Relaxed point defects in InAl3P4 (P-43m)

Each is one defect in a periodic cell, named by the atoms that it adds and removes. Nearby atoms may have rearranged, and its site needn't be the most stable one. Unless it was free, the lattice is the bulk crystal's, which may come from another functional.

Si in place of one P atom (Al18In6P23Si, charge +1), relaxed in r2SCAN:
48
Lattice="-5.5803 -5.5803 5.5803 -5.5803 5.5803 5.5803 -5.5803 0 -11.1606" pbc="T T T"
P -7.051 -1.466 -9.642
P -7.067 1.445 -7.007
Al -8.312 -2.735 -5.665
In -11.158 0 -5.581
In -5.529 0.015 -5.603
Al -8.36 2.768 -5.547
P -7.004 -1.43 -4.152
P -9.703 1.447 -4.126
Si -9.566 -4.003 -4.001
Al -11.309 -2.77 -2.796
Al -8.355 -0.005 -2.812
Al -2.782 -0.011 -2.791
Al -11.125 2.767 -2.777
Al -5.556 2.756 -2.786
P -7.053 -4.121 -1.496
P -9.702 -1.488 -1.508
P -4.12 -1.458 -1.458
P -7.028 1.441 -1.454
P -12.59 1.451 -1.486
P -15.237 -1.429 -1.426
P -9.684 4.072 -1.423
Al -8.368 -2.793 -0.019
In -11.158 -0.013 -0.016
In -5.572 0.002 0.003
Al -8.351 2.758 0.023
P -12.558 -1.51 1.439
P -7.047 -1.443 1.439
P -9.671 -4.124 1.452
P -9.703 1.434 1.452
P -4.126 1.474 1.458
P -7.026 4.13 1.462
Al -5.586 -2.757 2.769
Al -13.915 -0.145 2.794
Al -8.37 0.002 2.792
Al -2.813 0.029 2.804
Al -11.154 2.794 2.763
Al -5.587 2.803 2.803
P -7.04 -4.071 4.138
P -9.71 -1.451 4.111
P -4.138 -1.431 4.097
P -7.033 1.464 4.132
In -5.729 5.463 5.496
Al -8.406 -2.751 5.591
In -11.168 -0.004 5.56
Al -8.376 2.787 5.579
P -7.092 -1.403 7.021
P -9.741 1.471 7.028
Al -8.383 0.049 8.358

Mg in place of one Al atom (Al17In6MgP24, charge +1), loosely relaxed in r2SCAN:
48
Lattice="-5.5803 -5.5803 5.5803 -5.5803 5.5803 5.5803 -5.5803 0 -11.1606" pbc="T T T"
P -7.071 -1.432 -9.607
P -7.267 1.311 -6.832
In -5.48 0.04 -5.637
Al -8.305 -2.699 -5.509
Al -8.492 2.765 -5.491
P -6.856 -1.435 -4.172
P -9.786 1.417 -4.049
P -9.536 -3.693 -3.663
Al -8.272 -0.034 -2.916
Mg -11.746 -2.778 -2.767
Al -2.771 -0.003 -2.805
Al -11.18 2.794 -2.728
P -9.478 -1.863 -1.864
P -4.086 -1.469 -1.489
P -7.014 1.413 -1.508
P -9.644 4.139 -1.498
P -15.323 -1.377 -1.362
P -12.652 1.451 -1.419
In -11.167 -0.131 -0.129
Al -8.319 2.778 -0.059
Al -8.236 -2.885 -0.047
In -5.545 -0.004 -0.027
In -0.124 0.051 0.075
P -9.656 1.363 1.318
P -9.647 -4.098 1.423
P -12.641 -1.463 1.419
P -7.035 -1.438 1.409
P -7.026 4.129 1.434
P -4.156 1.47 1.494
Al -11.166 -2.803 2.733
Al -11.073 2.733 2.732
Al -5.641 -2.768 2.799
Al -8.358 -0.01 2.758
Al -5.62 2.828 2.825
Al -2.907 -0.032 2.873
Al -13.834 0.05 2.866
P -9.73 -1.473 4.047
P -7.06 1.47 4.117
P -7.081 -4.08 4.156
P -4.194 -1.514 4.189
P -12.425 1.402 4.15
Al -8.473 -2.757 5.565
In -11.051 -0.054 5.621
In -5.629 0.008 5.587
Al -8.364 2.808 5.59
P -7.294 -1.276 6.915
P -9.751 1.536 7.059
Al -8.471 0.089 8.387

Mg in place of one Al atom (Al35In12MgP48, charge -1), relaxed in r2SCAN:
96
Lattice="5.5803 11.1606 5.5803 5.5803 5.5803 -11.1606 -5.5803 11.1606 -5.5803" pbc="T T T"
Al 0 13.961 -13.95
Al 2.813 22.324 -13.926
P 4.111 12.623 -12.626
P 1.455 15.295 -12.616
In 0.003 11.167 -11.165
In 5.555 11.155 -11.156
Al 2.784 13.954 -11.168
In -0.03 16.75 -11.171
Al 2.807 19.553 -11.152
In 5.576 22.328 -11.162
P 4.045 9.752 -9.759
P 1.447 12.636 -9.71
P -1.46 15.276 -9.698
P 4.13 15.28 -9.71
P 1.459 18.194 -9.714
P 7.039 18.186 -9.695
P 4.143 20.868 -9.689
P 7.037 23.776 -9.699
Mg 5.583 8.364 -8.369
Al 2.772 11.158 -8.398
Al 5.581 13.934 -8.373
Al 0 13.952 -8.384
Al 2.785 16.733 -8.382
Al 5.581 19.527 -8.37
Al 2.788 22.316 -8.369
Al 8.368 22.312 -8.37
P -1.437 12.615 -7.065
P 7.018 20.862 -7.05
P 4.028 6.982 -6.99
P 1.453 9.699 -7.034
P 7.121 9.758 -6.982
P 4.116 12.606 -7.045
P 1.455 15.28 -7.042
P 7.03 15.277 -7.035
P 4.119 18.188 -7.048
P 9.696 18.192 -7.03
P 1.449 20.86 -7.036
P 4.119 23.781 -7.042
In 0 5.585 -5.573
Al 2.768 8.337 -5.569
In -5.554 11.165 -5.576
In -0.002 11.158 -5.588
In 5.603 11.158 -5.588
Al -2.77 13.918 -5.589
Al 2.79 13.938 -5.589
Al 8.375 13.954 -5.571
In 0.001 16.738 -5.583
In 5.58 16.741 -5.577
Al 2.795 19.525 -5.588
Al 8.355 19.549 -5.585
P -4.034 12.558 -4.176
P 1.443 7.025 -4.091
P -1.43 9.678 -4.132
P 4.124 9.699 -4.139
P 1.461 12.611 -4.122
P 7.036 12.626 -4.109
P -1.45 15.283 -4.13
P 4.119 15.274 -4.129
P 9.705 15.294 -4.124
P 1.466 18.192 -4.13
P 7.038 18.187 -4.122
P 4.131 20.858 -4.133
Al -0.001 2.782 -2.775
Al 2.784 5.561 -2.782
Al -0.005 8.355 -2.781
Al 5.579 8.365 -2.804
Al -2.77 11.139 -2.819
Al 2.788 11.138 -2.796
Al -0.004 13.943 -2.793
Al 5.566 13.938 -2.785
Al 2.79 16.729 -2.791
Al 8.346 16.716 -2.76
Al 0.02 19.534 -2.795
Al 5.588 19.523 -2.792
Al 2.8 22.313 -2.794
P 4.122 7.034 -1.464
P 1.452 9.694 -1.451
P -1.462 12.614 -1.462
P 4.103 12.61 -1.462
P 1.452 15.279 -1.453
P -1.438 18.226 -1.461
P 4.119 18.193 -1.463
P 1.468 20.857 -1.467
P 1.454 4.115 -1.441
P 7.003 15.256 -1.443
Al 2.789 8.359 0.003
In -0.002 11.165 -0.007
In 5.577 11.165 -0.004
Al 2.784 13.944 0.007
Al 8.367 13.946 0.006
Al 2.792 19.525 0
P 1.463 7.024 1.458
P 4.132 9.698 1.451
P 7.035 12.611 1.462
P 4.126 15.277 1.457
Al 2.797 11.148 2.797

Mg in place of one Al atom (Al35In12MgP48, atomic moments summing to 0.5 μB), relaxed in r2SCAN:
96
Lattice="5.5803 11.1606 5.5803 5.5803 5.5803 -11.1606 -5.5803 11.1606 -5.5803" pbc="T T T"
Al 0 13.961 -13.95
P 4.116 12.621 -12.621
P 1.459 15.291 -12.615
Al 2.771 8.396 -11.16
In 0.005 11.174 -11.163
Al 2.792 13.958 -11.165
In -0.018 16.752 -11.166
In 5.581 22.331 -11.157
In 5.561 11.167 -11.146
Al 2.816 19.548 -11.15
P 4.049 9.752 -9.752
P 1.444 12.643 -9.706
P -1.46 15.279 -9.695
P 4.135 15.281 -9.705
P 1.466 18.193 -9.711
P 7.043 18.191 -9.693
P 4.146 20.866 -9.691
Al 0 8.371 -8.369
Mg 5.572 8.368 -8.362
Al -2.781 11.173 -8.366
Al 2.775 11.175 -8.395
Al 5.589 13.945 -8.369
Al 0.003 13.967 -8.376
Al 2.797 16.742 -8.376
Al 8.38 16.737 -8.36
Al 0.01 19.529 -8.381
Al 5.585 19.534 -8.37
Al 2.795 22.321 -8.372
Al 8.369 22.318 -8.369
P 4.029 6.97 -6.984
P 1.459 9.701 -7.04
P 7.138 9.743 -6.993
P -1.436 12.627 -7.048
P 4.127 12.609 -7.041
P 1.462 15.288 -7.037
P 7.039 15.281 -7.03
P 4.127 18.199 -7.04
P 9.701 18.2 -7.024
P 1.457 20.866 -7.038
P 7.02 20.865 -7.047
P 4.121 23.785 -7.037
Al 2.786 2.789 -5.574
In -0.002 5.583 -5.571
Al 2.77 8.348 -5.569
Al -2.783 8.37 -5.574
In 5.605 11.149 -5.599
In -5.561 11.178 -5.568
In 0.002 11.165 -5.587
Al 2.793 13.946 -5.586
Al -2.766 13.954 -5.579
Al 8.376 13.956 -5.569
In 5.582 16.746 -5.577
In 0.01 16.752 -5.578
Al 2.797 19.537 -5.584
P -4.018 12.554 -4.178
P 1.445 7.026 -4.098
P -1.424 9.682 -4.128
P 4.133 9.694 -4.14
P 1.467 12.607 -4.126
P 7.037 12.617 -4.121
P -1.437 15.293 -4.12
P 4.124 15.276 -4.13
P 9.708 15.297 -4.124
P 1.472 18.201 -4.125
P 7.035 18.194 -4.12
P 4.129 20.87 -4.126
Al 0.003 2.791 -2.771
Al 2.791 5.575 -2.782
Al 0.002 8.358 -2.777
Al -2.759 11.145 -2.802
Al 2.795 11.141 -2.795
Al 0.009 13.946 -2.79
Al 5.566 13.934 -2.79
Al 2.792 16.733 -2.789
Al 8.339 16.719 -2.763
Al -2.761 16.759 -2.761
Al 0.02 19.541 -2.788
P 4.131 7.04 -1.46
P -1.445 12.614 -1.455
P 4.11 12.608 -1.461
P -1.43 18.228 -1.452
P 4.122 18.192 -1.459
P 1.475 20.863 -1.461
P 1.458 4.127 -1.438
P 1.464 9.689 -1.45
P 1.458 15.281 -1.449
P 7.002 15.254 -1.447
Al 2.802 8.366 0.01
In 0.013 11.162 -0.001
In 5.584 11.167 -0.004
Al 2.79 13.944 0.008
P 1.47 7.031 1.462
P 4.139 9.707 1.46
P 7.033 12.617 1.465
P 4.127 15.277 1.462
P 1.461 18.203 1.462

Zn in place of one In atom (Al18In5P24Zn, charge -1), relaxed in r2SCAN:
48
Lattice="-5.5803 -5.5803 5.5803 -5.5803 5.5803 5.5803 -5.5803 0 -11.1606" pbc="T T T"
P -7.047 1.467 -7.04
Al -8.412 -2.828 -5.575
In -5.59 0 -5.591
Al -8.408 2.823 -5.61
P -9.791 -4.205 -4.217
P -7.049 -1.467 -4.137
P -9.709 1.459 -4.133
Al -11.151 -2.829 -2.838
Al -5.584 -2.787 -2.793
Al -8.376 -0.001 -2.801
Al -2.753 0.021 -2.761
Al -11.186 2.825 -2.834
P -7.044 -4.135 -1.47
P -9.709 -1.473 -1.478
P -4.121 -1.453 -1.461
P -12.624 1.469 -1.479
P -7.036 1.45 -1.458
P -9.707 4.127 -1.47
Al -8.371 -2.792 -0.007
In -11.172 -0.002 -0.032
In -5.571 -0.002 0.011
Al -8.373 2.797 -0.007
P -12.621 -1.451 1.444
P -1.378 -1.374 1.367
P -9.712 1.45 1.443
P -9.699 -4.133 1.457
P -7.033 -1.469 1.462
P -4.122 1.466 1.464
P -7.034 4.129 1.45
Al -13.991 0.023 2.742
Al -11.161 -2.788 2.778
Al -5.593 -2.83 2.821
Al -8.367 0.001 2.786
Al -2.753 -0.017 2.753
Al -5.557 2.825 2.817
P -9.69 -1.471 4.117
P -4.112 -1.458 4.103
P -7.031 1.457 4.118
P -6.96 -4.202 4.199
Al -8.333 -2.826 5.564
In -11.147 -0.002 5.571
In -5.577 -0.012 5.57
Al -8.334 2.822 5.593
Zn -5.586 5.578 5.568
P -7.047 -1.452 7.039
P -9.694 1.466 7.025
Al -8.408 -0.018 8.394
P -9.786 -1.375 9.778

Zn in place of one In atom (Al18In5P24Zn, charge +1), loosely relaxed in r2SCAN:
48
Lattice="-5.5803 -5.5803 5.5803 -5.5803 5.5803 5.5803 -5.5803 0 -11.1606" pbc="T T T"
P -6.379 -0.796 -9.479
Al -8.274 0.155 -8.339
P -7.126 1.531 -6.842
Al -8.258 -2.663 -5.833
In -11.12 -0.006 -5.555
In -5.621 -0.013 -5.539
Al -8.439 2.896 -5.49
P -7.142 -1.52 -4.118
P -9.724 1.484 -4.091
P -10.302 -4.711 -3.874
Al -8.426 -0.005 -2.768
Al -2.755 0.033 -2.836
Al -5.602 2.795 -2.777
Al -11.3 -2.866 -2.716
Al -11.033 2.894 -2.724
P -4.163 -1.426 -1.554
P -7.095 -4.132 -1.469
P -9.759 -1.506 -1.49
P -15.275 -1.388 -1.457
P -7.039 1.424 -1.451
P -12.58 1.465 -1.545
P -9.652 4.061 -1.248
Al -8.419 -2.801 -0.015
In -11.174 -0.016 -0.007
In -5.565 -0.008 0.001
Al -8.305 2.722 0.096
P -7.047 -1.468 1.403
P -4.085 1.459 1.419
P -9.739 -4.121 1.462
P -12.639 -1.406 1.51
P -9.709 1.407 1.48
P -6.984 4.127 1.473
Al -5.598 -2.782 2.728
Al -8.366 -0.052 2.772
Al -11.21 2.736 2.753
Al -5.492 2.826 2.772
Al -14.033 -0.096 2.902
P -4.117 -1.403 4.014
P -6.985 -4.137 4.082
P -9.689 -1.475 4.122
P -6.952 1.413 4.058
Al -8.564 2.575 5.241
Al -8.328 -2.816 5.532
In -11.169 -0.009 5.532
P -7.017 -1.486 7.001
P -9.663 1.487 6.991
Al -8.346 -0.023 8.31
Zn -11.148 0.027 10.741

Zn in place of one In atom (Al18In5P24Zn, atomic moments summing to 0.5 μB), loosely relaxed in r2SCAN:
48
Lattice="-5.5803 -5.5803 5.5803 -5.5803 5.5803 5.5803 -5.5803 0 -11.1606" pbc="T T T"
Al -8.334 -0.016 -8.404
P -7.042 1.465 -7.035
Al -8.398 -2.809 -5.597
In -5.58 -0.004 -5.581
Al -8.404 2.811 -5.607
P -9.793 -4.173 -4.224
P -7.052 -1.463 -4.137
P -9.707 1.459 -4.133
Al -11.175 -2.813 -2.83
Al -8.374 -0.004 -2.798
Al -11.183 2.815 -2.836
Al -5.582 2.789 -2.796
Al -2.748 -0.011 -2.749
P -7.061 -4.129 -1.491
P -9.708 -1.472 -1.479
P -4.125 -1.463 -1.456
P -12.626 1.47 -1.485
P -7.032 1.451 -1.453
P -9.713 4.123 -1.47
P -15.357 -1.372 -1.382
Al -8.37 -2.794 -0.007
In -11.174 -0.001 -0.038
In -5.564 -0.001 0.014
Al -8.371 2.795 -0.008
P -12.615 -1.458 1.435
P -1.386 -1.373 1.369
P -9.709 1.45 1.439
P -9.683 -4.129 1.474
P -7.03 -1.468 1.46
P -4.118 1.471 1.471
P -7.029 4.126 1.454
Al -13.994 -0.014 2.733
Al -5.572 -2.812 2.812
Al -8.368 -0.006 2.783
Al -11.162 2.789 2.777
Al -5.562 2.816 2.822
P -9.692 -1.466 4.118
P -4.112 -1.441 4.105
P -7.039 1.46 4.118
P -6.951 -4.17 4.211
Al -8.345 -2.808 5.582
In -11.159 -0.005 5.561
In -5.58 -0.004 5.569
Al -8.339 2.812 5.594
Zn -5.585 5.529 5.57
P -7.049 -1.437 7.038
P -9.704 1.464 7.02
Al -8.41 -0.015 8.388

Pd in place of one Al atom (Al17In6P24Pd, charge -1, atomic moments summing to 1.2 μB), relaxed in r2SCAN:
48
Lattice="-5.5803 -5.5803 5.5803 -5.5803 5.5803 5.5803 -5.5803 0 -11.1606" pbc="T T T"
P -7.051 -1.432 -9.683
P -7.121 1.485 -7.053
P -9.719 -1.476 -7
In -5.593 0.059 -5.654
Al -8.328 -2.808 -5.574
Al -8.415 2.771 -5.584
In -11.146 -5.52 -5.511
In -11.199 -0.064 -5.514
P -6.996 -1.43 -4.153
P -9.623 -4.095 -4.104
P -9.726 1.438 -4.111
Pd -11.164 -2.826 -2.791
Al -8.349 -0.006 -2.797
Al -2.791 0.01 -2.789
Al -11.164 2.79 -2.791
P -7.002 -4.13 -1.463
P -9.637 -1.495 -1.505
P -4.121 -1.457 -1.461
P -12.599 1.439 -1.468
P -7.026 1.47 -1.467
P -9.691 4.142 -1.48
In -11.123 -0.064 -0.072
Al -8.343 -2.783 -0.02
In -5.593 -0.004 -0.007
Al -8.375 2.802 -0.014
P -9.691 -4.121 1.433
P -12.604 -1.474 1.419
P -9.704 1.44 1.428
P -7.033 -1.454 1.469
P -4.162 1.451 1.465
P -7.04 4.126 1.46
Al -11.153 -2.79 2.762
Al -5.594 -2.789 2.819
Al -13.908 0.003 2.756
Al -8.372 0.009 2.79
Al -2.835 0.004 2.825
Al -11.149 2.791 2.764
Al -5.598 2.791 2.817
P -9.71 -1.457 4.11
P -7.054 -4.119 4.15
P -7.043 1.442 4.155
P -4.166 4.146 4.151
Al -8.401 -2.781 5.603
In -11.147 -0.003 5.584
Al -8.37 2.802 5.598
P -7.107 -1.49 7.085
P -9.719 1.47 7.05
Al -8.395 -0.005 8.377

Pd in place of one Al atom (Al17In6P24Pd, charge +1), relaxed in r2SCAN:
48
Lattice="-5.5803 -5.5803 5.5803 -5.5803 5.5803 5.5803 -5.5803 0 -11.1606" pbc="T T T"
P -7.07 -1.409 -9.657
P -7.177 1.56 -7.07
P -9.73 -1.458 -6.987
In -5.55 0.115 -5.682
Al -8.288 -2.743 -5.599
In -11.206 -5.463 -5.463
In -11.205 -0.077 -5.484
Al -8.471 2.839 -5.539
P -6.965 -1.389 -4.185
P -9.581 -4.023 -4.061
P -9.748 1.444 -4.106
P -12.722 -1.526 -3.995
Al -8.32 0.023 -2.852
Pd -11.173 -2.848 -2.786
Al -2.796 0.013 -2.78
Al -11.172 2.818 -2.781
Al -14.023 0.025 -2.709
P -9.624 -1.537 -1.567
P -6.96 -4.117 -1.462
P -4.116 -1.455 -1.457
P -12.594 1.446 -1.454
P -7.046 1.467 -1.47
P -9.689 4.165 -1.485
In -11.136 -0.079 -0.083
Al -8.307 -2.826 -0.012
In -5.608 -0.009 -0.02
Al -8.376 2.808 -0.013
P -9.69 -4.098 1.439
P -12.607 -1.457 1.429
P -9.693 1.417 1.406
P -7.045 -1.45 1.457
P -4.219 1.461 1.481
P -7.056 4.127 1.475
Al -11.12 2.801 2.744
Al -11.155 -2.789 2.783
Al -5.607 -2.785 2.815
Al -13.864 0.013 2.81
Al -8.38 -0.008 2.798
Al -2.89 0.017 2.793
Al -5.642 2.799 2.856
P -9.714 -1.453 4.139
P -7.069 -4.093 4.163
P -7.07 1.417 4.195
P -4.216 4.189 4.204
Al -8.453 -2.822 5.614
In -11.147 -0.008 5.614
Al -8.382 2.809 5.616
P -9.716 1.47 7.071

Pd in place of one Al atom (Al17In6P24Pd, charge +3), relaxed in r2SCAN:
48
Lattice="-5.5803 -5.5803 5.5803 -5.5803 5.5803 5.5803 -5.5803 0 -11.1606" pbc="T T T"
P -7.062 -1.442 -9.676
P -7.102 1.534 -7.088
P -9.755 4.174 -6.981
Al -8.334 -2.715 -5.595
In -5.52 0.062 -5.627
In -11.173 -0.02 -5.548
Al -8.428 2.861 -5.545
P -7.006 -1.405 -4.158
P -9.733 1.459 -4.121
P -9.675 -4.032 -4.034
P -12.68 -1.523 -4.033
Al -8.325 0.049 -2.855
Pd -11.173 -2.775 -2.765
Al -2.798 -0.002 -2.784
Al -11.173 2.811 -2.779
Al -14.01 0.04 -2.707
P -6.991 -4.112 -1.455
P -9.65 -1.526 -1.529
P -4.12 -1.456 -1.459
P -7.049 1.471 -1.456
P -9.7 4.134 -1.463
P -12.617 1.463 -1.436
Al -8.311 -2.846 0.037
In -11.168 -0.019 -0.019
In -5.602 -0.023 -0.029
Al -8.369 2.799 0.008
In -0.08 0.061 0.058
P -9.687 1.431 1.433
P -9.705 -4.103 1.467
P -12.614 -1.445 1.453
P -7.043 -1.443 1.461
P -4.19 1.473 1.474
P -7.053 4.127 1.474
Al -2.858 -0.005 2.747
Al -11.161 -2.783 2.801
Al -5.596 -2.788 2.795
Al -8.377 -0.009 2.799
Al -11.138 2.797 2.755
Al -5.625 2.802 2.844
Al -13.906 -0.008 2.853
P -7.056 -4.102 4.133
P -9.71 -1.445 4.133
P -4.149 -1.448 4.148
P -7.07 1.43 4.167
Al -8.442 -2.841 5.564
In -11.149 -0.023 5.621
Al -8.388 2.796 5.591
P -9.708 1.467 7.054

Pd in place of one Al atom (Al17In6P24Pd, charge -3), relaxed in r2SCAN:
48
Lattice="-5.5803 -5.5803 5.5803 -5.5803 5.5803 5.5803 -5.5803 0 -11.1606" pbc="T T T"
P -7.025 -1.447 -9.706
Al -8.352 -0.001 -8.302
P -7.038 1.457 -7.071
P -9.704 -1.493 -7.012
In -5.653 0.01 -5.631
Al -8.347 2.704 -5.627
Al -8.376 -2.876 -5.549
In -11.2 -0.058 -5.537
P -9.686 -4.125 -4.109
P -7.037 -1.478 -4.113
P -9.708 1.436 -4.122
Pd -11.153 -2.809 -2.802
Al -5.594 -2.795 -2.791
Al -2.785 0.01 -2.796
Al -11.155 2.763 -2.798
Al -8.391 -0.032 -2.746
P -7.037 -4.138 -1.46
P -9.678 -1.486 -1.481
P -4.123 -1.455 -1.459
P -12.598 1.432 -1.475
P -7.014 1.474 -1.465
P -9.699 4.129 -1.473
In -11.102 -0.059 -0.064
Al -8.389 -2.744 -0.031
In -16.65 0.01 0.027
In -5.58 0.008 0.005
Al -8.375 2.802 -0.017
P -9.7 -4.146 1.429
P -12.601 -1.488 1.416
P -4.107 1.442 1.449
P -7.026 4.129 1.446
P -7.025 -1.455 1.475
P -9.709 1.472 1.454
Al -11.148 -2.789 2.747
Al -13.953 0 2.707
Al -5.581 -2.79 2.819
Al -8.362 0.028 2.783
Al -5.556 2.785 2.776
P -7.03 -4.145 4.139
P -9.701 -1.457 4.088
P -7.018 1.473 4.113
P -4.107 4.098 4.093
Al -8.339 -2.743 5.596
In -11.146 0.005 5.558
Al -8.352 2.802 5.586
P -7.043 -1.485 7.042
P -9.715 1.473 7.032
Al -8.334 -0.035 8.308

Pd in place of one Al atom (Al17In6P24Pd, charge -2, atomic moments summing to 0.6 μB), relaxed in r2SCAN:
48
Lattice="-5.5803 -5.5803 5.5803 -5.5803 5.5803 5.5803 -5.5803 0 -11.1606" pbc="T T T"
P -7.017 -1.423 -9.697
Al -8.352 0.05 -8.335
P -9.666 -1.467 -7.036
P -7.073 1.519 -7.024
In -11.1 -5.529 -5.556
Al -8.321 -2.848 -5.607
In -5.625 0.052 -5.626
Al -8.405 2.732 -5.57
In -11.19 -0.089 -5.548
P -9.652 -4.065 -4.156
P -7.01 -1.47 -4.141
P -9.73 1.403 -4.102
Pd -11.153 -2.808 -2.8
Al -8.387 -0.072 -2.763
Al -2.783 -0.006 -2.798
Al -11.154 2.773 -2.798
Al -5.603 2.785 -2.83
P -4.113 -1.464 -1.454
P -12.578 1.404 -1.493
P -7.041 1.448 -1.47
P -9.708 4.156 -1.48
P -7.016 -4.123 -1.446
P -9.648 -1.543 -1.435
In -11.111 -0.086 -0.053
Al -8.341 -2.77 0.025
In -5.586 -0.004 -0.003
Al -8.383 2.804 -0.03
P -12.637 -1.463 1.435
P -9.704 1.454 1.434
P -4.131 1.457 1.433
P -7.03 4.119 1.439
P -9.696 -4.136 1.453
P -7.002 -1.457 1.494
Al -13.953 0.049 2.738
Al -5.547 -2.795 2.813
Al -8.364 0.018 2.783
Al -11.153 2.784 2.78
Al -5.575 2.783 2.787
P -7.032 -4.135 4.112
P -9.725 -1.461 4.07
P -7.024 1.453 4.133
P -4.136 4.107 4.125
Al -8.385 -2.771 5.541
In -11.137 -0.004 5.565
Al -8.343 2.803 5.598
P -7.076 -1.542 7
P -9.686 1.447 7.038
Al -8.338 -0.073 8.328

Pd in place of one Al atom (Al17In6P24Pd, atomic moments summing to 0.6 μB), relaxed in r2SCAN:
48
Lattice="-5.5803 -5.5803 5.5803 -5.5803 5.5803 5.5803 -5.5803 0 -11.1606" pbc="T T T"
P -7.051 -1.393 -9.663
P -9.697 -1.44 -7.012
P -7.17 1.586 -7
Al -8.277 -2.761 -5.629
In -5.584 0.115 -5.648
In -11.174 -5.467 -5.501
In -11.201 -0.084 -5.507
Al -8.482 2.824 -5.509
P -6.983 -1.408 -4.166
P -9.594 -3.999 -4.14
P -9.759 1.424 -4.085
Pd -11.173 -2.896 -2.781
Al -13.971 -0.032 -2.753
Al -8.37 -0.033 -2.806
Al -2.799 0.008 -2.782
Al -11.17 2.815 -2.78
Al -5.608 2.797 -2.798
P -9.658 -1.566 -1.49
P -12.581 1.426 -1.475
P -7.065 1.452 -1.467
P -9.706 4.185 -1.478
P -6.988 -4.104 -1.442
P -4.121 -1.453 -1.445
In -11.134 -0.081 -0.058
Al -8.325 -2.801 0.025
In -5.608 -0.001 -0.007
Al -8.389 2.815 -0.019
P -9.703 1.436 1.419
P -9.702 -4.101 1.464
P -12.639 -1.435 1.452
P -7.03 -1.447 1.482
P -4.193 1.475 1.462
P -7.054 4.13 1.464
Al -5.575 -2.781 2.817
Al -8.38 0.009 2.8
Al -13.915 0.065 2.792
Al -2.844 0.065 2.807
Al -11.135 2.802 2.764
Al -5.626 2.799 2.837
P -7.06 -4.101 4.136
P -9.728 -1.451 4.115
P -7.057 1.433 4.185
P -4.197 4.168 4.183
Al -8.435 -2.801 5.576
In -11.147 0.001 5.601
Al -8.371 2.814 5.622
P -7.104 -1.562 7.091
P -9.696 1.454 7.07

Pd in place of one Al atom (Al17In6P24Pd, charge +2, atomic moments summing to 0.6 μB), relaxed in r2SCAN:
48
Lattice="-5.5803 -5.5803 5.5803 -5.5803 5.5803 5.5803 -5.5803 0 -11.1606" pbc="T T T"
P -7.066 -1.428 -9.668
P -7.132 1.543 -7.079
P -9.728 -1.453 -7.004
Al -8.315 -2.727 -5.595
In -5.531 0.083 -5.649
In -11.226 -5.497 -5.498
In -11.184 -0.045 -5.522
Al -8.445 2.852 -5.544
P -6.986 -1.399 -4.169
P -9.637 -4.032 -4.05
P -9.739 1.453 -4.116
P -12.699 -1.52 -4.02
Al -8.323 0.038 -2.856
Pd -11.173 -2.8 -2.775
Al -2.798 0.003 -2.782
Al -11.171 2.816 -2.781
Al -14.015 0.036 -2.706
P -6.976 -4.116 -1.456
P -9.639 -1.526 -1.543
P -4.121 -1.455 -1.457
P -7.049 1.466 -1.463
P -9.693 4.147 -1.473
P -12.606 1.458 -1.443
Al -8.31 -2.838 0.014
In -11.155 -0.043 -0.046
In -5.607 -0.016 -0.022
Al -8.37 2.803 -0.002
P -12.612 -1.449 1.444
P -9.689 1.425 1.422
P -9.697 -4.1 1.455
P -7.046 -1.448 1.459
P -4.205 1.466 1.477
P -7.053 4.128 1.474
Al -11.159 -2.787 2.794
Al -5.601 -2.788 2.803
Al -13.888 0.005 2.836
Al -8.379 -0.009 2.799
Al -2.872 0.006 2.765
Al -11.129 2.798 2.754
Al -5.634 2.799 2.848
P -7.064 -4.098 4.146
P -9.711 -1.451 4.136
P -7.071 1.424 4.181
P -4.193 4.178 4.188
Al -8.448 -2.835 5.588
In -11.147 -0.015 5.617
Al -8.388 2.803 5.603
P -9.71 1.467 7.063

Hg in place of one Al atom (Al17HgIn6P24, charge -1), relaxed in r2SCAN:
48
Lattice="-5.5803 -5.5803 5.5803 -5.5803 5.5803 5.5803 -5.5803 0 -11.1606" pbc="T T T"
P -7.039 -1.45 -9.699
P -9.722 -1.483 -7.016
P -7.138 1.359 -6.952
Al -8.348 -2.817 -5.584
In -5.598 -0.02 -5.573
Al -8.393 2.763 -5.575
In -11.144 5.56 -5.592
P -9.606 -4.22 -4.209
P -7.042 -1.467 -4.102
P -9.722 1.449 -4.108
Hg -11.164 -2.801 -2.794
Al -5.591 -2.788 -2.774
Al -8.353 0.021 -2.767
Al -2.792 0 -2.79
Al -11.164 2.785 -2.79
P -4.128 -1.452 -1.451
P -12.604 1.448 -1.472
P -7.014 1.485 -1.452
P -9.703 4.128 -1.463
P -7.037 -4.132 -1.448
P -9.599 -1.376 -1.372
Al -8.351 -2.774 0.02
In -11.145 0.004 0
In -5.587 0 0.003
Al -8.376 2.802 -0.003
P -9.698 -4.136 1.448
P -12.601 -1.48 1.436
P -7.028 -1.445 1.485
P -4.125 1.447 1.45
P -9.711 1.481 1.468
P -7.035 4.132 1.451
Al -11.149 -2.79 2.767
Al -5.597 -2.79 2.815
Al -13.924 -0.023 2.767
Al -8.372 0.024 2.791
Al -2.819 -0.025 2.814
Al -5.575 2.792 2.773
P -7.048 -4.135 4.135
P -9.716 -1.447 4.096
P -7.034 1.483 4.113
P -4.122 4.107 4.102
Al -8.393 -2.772 5.564
In -11.155 0.001 5.576
In -5.595 0.006 5.575
Al -8.369 2.801 5.587
P -7.141 -1.371 6.949
P -9.731 1.483 7.036
Al -8.392 0.018 8.35
